Relaxed surfaces of Na3V2Mn2H12 (P-4)

Miller indices refer to the conventional cell with roughly a = 5.2 Å, c = 7.3 Å. A slab's termination, or an adsorbate's site, needn't be the most stable one. Unless it was free, the lattice is the bulk crystal's, which may come from another functional.

A (101) slab (36 H, 6 Mn, 9 Na and 6 V atoms, net moment 43 μB), relaxed in r2SCAN+rVV10 with the first 21 atoms held:
57
Lattice="5.1479 0 0 0 9.0238 0 0 0 27.4826" pbc="T T F"
Mn 2.574 1.644 11.638
Mn 0 6.125 11.617
H 1.255 0.735 12.539
H 3.746 5.552 12.645
H 3.746 0.748 12.723
H 2.574 3.134 12.673
H 0 7.69 12.703
Na 2.574 7.662 12.684
H 1.259 5.564 12.832
V 2.574 4.639 13.718
V 0 0.193 13.764
H 1.402 8.435 14.648
H 3.893 8.258 14.7
H 0 1.697 14.809
Na 2.574 1.682 14.798
Na 0 6.194 14.798
H 2.574 6.166 14.779
H 1.402 3.952 14.949
H 3.889 4.131 14.894
Mn 0 3.188 15.845
Mn 2.574 7.731 15.866
H 2.595 6.681 7.795
Mn 2.599 4.955 8.059
H 3.865 3.727 8.172
H 1.295 3.766 8.17
Na 2.597 1.423 8.443
H 0.015 1.765 8.603
H 3.7 8.446 8.815
H 1.501 8.453 8.8
V 0.012 3.308 9.418
V 2.594 7.378 9.479
Na 0.025 0.151 10.305
H 1.348 2.414 10.404
H 3.839 2.405 10.438
H 2.595 8.902 10.506
H 3.849 7.124 10.716
H 0.043 4.495 10.815
H 1.403 7.057 10.774
Na 2.571 4.465 10.895
H 3.688 6.595 16.759
H 3.369 0.217 16.857
H 3.7 2.643 16.87
H 1.119 1.754 16.995
H 0.166 4.739 16.98
H 1.001 7.58 16.966
Na 2.566 4.658 17.235
Mn 0.141 0.251 17.943
V 5.068 6.358 17.916
V 2.711 1.564 17.985
H 2.219 3.046 18.821
H 1.221 5.684 18.89
H 1.708 0.401 18.97
H 4.233 1.373 18.976
H 3.932 5.497 18.957
H 4.879 7.791 19.011
Na 0.009 3.537 19.148
Na 2.572 7.344 19.361

A (101) slab (36 H, 6 Mn, 9 Na and 6 V atoms, net moment 37 μB), relaxed in r2SCAN+rVV10 with the first 25 atoms held:
57
Lattice="5.1479 0 0 0 9.0238 0 0 0 29.5798" pbc="T T F"
H 3.746 0.748 11.658
H 1.259 5.564 11.767
V 0 0.193 12.699
V 2.574 4.639 12.653
H 3.893 8.258 13.634
H 1.402 8.435 13.583
H 0 1.697 13.744
Na 2.574 1.682 13.733
Na 0 6.194 13.733
H 2.574 6.166 13.714
H 3.889 4.131 13.829
H 1.402 3.952 13.883
Mn 0 3.188 14.779
Mn 2.574 7.731 14.801
H 1.255 6.822 15.702
H 2.574 0.198 15.836
H 3.746 2.615 15.808
Na 2.574 4.725 15.847
H 0 4.753 15.866
H 3.746 6.835 15.886
H 1.259 2.627 15.995
V 2.574 1.702 16.881
V 0 6.28 16.927
H 1.402 5.498 17.811
H 3.893 5.321 17.862
H 4.301 3.842 8.911
Na 2.702 5.241 9.255
H 1.24 2.579 9.531
H 0.581 5.132 9.58
Na 0.001 0.184 9.734
H 4.154 6.969 9.777
H 4.135 2.191 10.041
H 1.229 7.135 10.007
V 5.107 3.647 10.4
Mn 0.119 6.189 10.708
Mn 2.538 2.095 10.798
H 4.066 5.057 11.347
H 1.345 0.778 11.46
Na 2.619 7.718 11.711
H 1.649 3.272 11.791
H 5.066 7.491 11.765
H 0.171 7.891 17.711
H 2.528 3.319 17.801
Na 2.517 7.703 17.757
Na 0.044 3.371 17.959
H 3.949 1.488 18.126
H 1.356 1.219 18.214
Mn 5.08 0.218 18.793
Mn 2.591 4.889 18.972
H 3.511 8.676 19.477
H 1.461 4.055 19.827
H 3.678 4.034 19.854
H 2.509 6.482 19.867
Na 2.548 2.05 20.213
H 0.854 8.888 20.292
V 2.434 8.119 20.767
H 2.864 0.504 21.749

A (201) slab (60 H, 10 Mn, 15 Na and 10 V atoms, net moment 67.1 μB), relaxed in r2SCAN+rVV10 with the first 32 atoms held:
95
Lattice="5.1479 0 0 0 15.6911 0 0 0 26.8944" pbc="T T F"
H 2.574 5.294 11.582
H 0 13.176 11.594
Na 2.574 13.158 11.588
H 1.255 2.947 12.099
H 1.402 10.931 12.055
V 2.574 7.024 12.183
H 3.893 10.774 12.153
Mn 0 14.89 12.19
H 3.746 3.01 12.273
H 0 0.999 12.815
Na 2.574 0.967 12.804
Na 0 8.813 12.804
H 2.574 8.781 12.793
H 3.746 14.616 13.335
V 0 2.756 13.425
Mn 2.574 10.581 13.418
H 3.889 6.853 13.452
H 1.259 14.677 13.512
H 1.402 6.694 13.553
H 0 4.486 14.026
Na 2.574 4.468 14.02
H 2.574 12.295 14.013
H 1.402 2.241 14.487
H 1.255 9.948 14.531
H 3.893 2.084 14.584
Mn 0 6.2 14.621
V 2.574 14.025 14.614
H 3.746 10.011 14.705
Na 0 0.123 15.235
H 2.574 0.091 15.224
H 0 8 15.246
Na 2.574 7.968 15.235
H 2.973 11.521 7.262
Na 4.938 10.454 7.98
Na 2.644 3.06 8.186
H 4.017 5.047 8.333
H 1.094 5.099 8.321
H 3.736 0.996 8.539
Na 2.559 6.747 8.576
H 5.084 6.809 8.725
Mn 2.566 12.441 8.661
H 1.062 8.634 8.787
H 1.409 1.228 8.911
H 3.936 8.641 8.905
H 2.682 14.126 9.127
H 1.12 11.685 9.452
V 2.601 0.226 9.641
V 5.136 5.239 9.636
Mn 5.117 8.014 9.827
H 3.687 11.655 9.834
H 1.133 3.904 9.979
H 4.041 3.881 10.052
Na 5.104 1.813 10.351
Na 2.518 9.668 10.437
H 2.72 1.836 10.483
H 3.988 7.048 10.698
H 1.216 7.214 10.688
H 0.059 9.48 10.654
V 5.138 11.394 10.96
H 1.325 15.406 10.953
H 3.746 15.598 11.04
Mn 2.562 3.605 11.087
H 3.764 5.875 15.828
V 0.011 9.702 15.786
Mn 2.592 1.89 15.936
H 3.831 13.575 15.944
H 1.243 6.071 16.014
H 1.374 13.725 15.968
Na 2.736 11.627 16.359
H 1.981 3.712 16.488
H 0.164 11.463 16.48
H 4.306 2.121 16.972
H 1.483 9.588 16.965
V 2.539 5.393 17.124
Mn 0.062 13.366 17.115
H 1.711 1.087 17.275
Mn 0.181 3.687 17.544
H 4.172 9.643 17.507
H 4.981 15.09 17.613
Na 0.007 6.932 17.853
H 2.75 7.288 17.882
H 1.29 12.363 18.086
V 0.166 1.134 18.208
H 3.881 4.668 18.164
V 0.467 10.79 18.15
H 1.241 5.039 18.341
Mn 2.571 9.053 18.387
H 4.421 12.158 18.383
Na 2.694 14.993 18.462
H 2.159 10.817 18.649
H 0.39 2.697 19.052
H 0.869 9.215 19.15
H 4 0.842 19.322
Na 2.686 2.545 19.321
H 1.231 0.564 19.466

A (103) slab (60 H, 10 Mn, 15 Na and 10 V atoms, net moment 75 μB), relaxed in r2SCAN+rVV10 with the first 33 atoms held:
95
Lattice="5.1479 0 0 0 17.1301 0 0 0 25.7877" pbc="T T F"
Mn 0 6.321 11.084
Mn 2.574 14.902 11.118
H 1.255 13.666 11.453
H 2.574 9.436 11.628
H 3.746 13.587 11.62
H 0 0.894 11.675
Na 2.574 0.886 11.658
H 3.746 5.314 11.696
Na 0 9.451 11.658
H 1.259 5.232 11.865
V 2.574 3.991 12.178
V 0 12.591 12.251
H 3.893 11.295 12.591
H 1.402 11.475 12.634
H 0 7.145 12.802
Na 2.574 7.13 12.772
H 2.574 15.687 12.754
H 1.402 2.786 12.909
H 3.889 2.969 12.951
Mn 0 1.679 13.311
Mn 2.574 10.261 13.345
H 1.255 9.025 13.68
H 3.746 8.946 13.847
H 3.746 0.673 13.923
Na 0 4.81 13.885
H 2.574 4.795 13.855
H 0 13.383 13.902
Na 2.574 13.375 13.885
H 1.259 0.591 14.092
V 2.574 16.48 14.406
V 0 7.949 14.478
H 3.893 6.654 14.818
H 1.402 6.833 14.861
H 3.427 14.366 7.104
H 1.178 11.683 7.762
V 2.526 13.005 7.792
Na 2.651 16.171 8.209
H 1.535 3.636 8.382
H 0.241 16.383 8.375
H 4.115 3.533 8.646
H 3.047 7.575 8.598
H 3.9 12.181 8.564
Mn 2.77 2.411 8.94
Mn 0.065 10.972 8.959
Na 2.7 5.558 9.148
H 3.528 0.846 9.252
H 2.292 13.978 9.313
H 1.038 1.696 9.438
Na 5.07 14.22 9.412
H 3.95 9.852 9.515
H 0.189 5.285 9.6
V 0.385 3.471 9.793
H 1.377 9.958 9.786
V 5.141 0.179 9.913
V 2.615 8.645 9.908
H 3.941 15.947 10.391
H 2.205 3.243 10.538
H 1.434 16.266 10.467
H 1.328 7.51 10.56
H 0.089 11.839 10.551
Na 2.625 11.777 10.656
H 3.822 7.665 10.831
H 0.091 2.468 15.05
Na 2.591 2.516 14.955
H 3.153 10.987 15.06
H 1.36 15.255 15.118
H 3.907 15.541 15.246
Mn 2.597 5.623 15.559
Mn 5.015 14.04 15.601
H 1.252 12.332 15.766
H 1.293 4.394 15.949
H 3.142 13.436 15.91
H 2.462 0.249 16.018
H 3.815 4.272 16.024
H 0.127 8.886 16.045
Mn 0.086 10.707 16.028
Na 0.058 17.128 16.183
Na 2.62 8.614 16.427
H 4.46 12.289 16.541
V 2.768 11.876 16.629
V 0.043 3.283 16.748
H 4.043 1.827 17.021
H 2.639 6.403 17.113
H 1.511 10.687 17.225
H 1.656 2.421 17.339
H 3.787 10.529 17.286
H 0.122 14.625 17.294
Na 2.523 15.06 17.334
Mn 2.651 1.033 17.641
H 1.485 0.053 18.224
H 2.593 12.819 18.203
H 3.65 16.994 18.192
Na 2.657 4.432 18.272
H 4.987 4.033 18.389
Na 0.259 12.656 18.456
